Computed properties of Ca2ReRh3 (R-3m)

Ca2ReRh3 was built from Ca2MnRh3 (R-3m; itself a constructed crystal) by replacing Mn by Re.

Structure relaxed by PBEsol in the program VASP. Also run on that structure: r2SCAN (VASP). Relaxed separately: the machine-learned potential SevenNet-0.

Computing times, on virtual CPUs of a shared Intel Xeon server
Method | k-points | One run
PBEsol (VASP) | 7×7×7 | not given
r2SCAN (VASP) | 7×7×7 | not given
SevenNet-0 | n/a | under 1 s on 1 CPU
PBEsol+DMFT (w2dynamics) | 10×10×10 | 6.2 min on 8 CPUs
One run is the wall time to compute the 12-atom cell from scratch, at fixed geometry with those k-points, plus any analysis of its bands, orbitals and charges, which differs between methods. DMFT's k-points and times are for primitive cells, which can have fewer atoms, and one run covers its bands and all the iterations of its loop.

The density of states is a broadened average over interpolated bands, and can be 20% or more from the value at the Fermi level itself.

The crystal is trigonal, R-3m (No. 166, hexagonal axes), with a = 5.519 Å, c = 11.947 Å. Its sites are Ca 6c (0, 0, 0.3745); Re 3a (0, 0, 0); Rh 9d (0, 1/2, 1/2).

Property | PBEsol | SevenNet-0 | r2SCAN
Formation energy (eV/atom) | −0.254 | −0.294 | n/a
Volume per atom (Å³) | 17.51 | 18.57 | n/a
Bulk modulus (GPa) | n/a | 133 | n/a
Density of states within 0.4 eV of E_F (states/eV per atom) | 0.60 | n/a | 0.54

It has no band gap in PBEsol, and the states at the Fermi level are mainly Rh d and Re d. Dynamical mean-field theory (PBEsol+DMFT in w2dynamics; U = 4.5 eV and J = 0.67 eV on Rh d) describes the paramagnet at 600 K. Such results depend on U and J. The paramagnet is a Fermi liquid. It has a mass enhancement of 1.1 and no large unscreened d moment.

At 0 K, SevenNet-0 finds no imaginary vibration in a supercell of 48 atoms.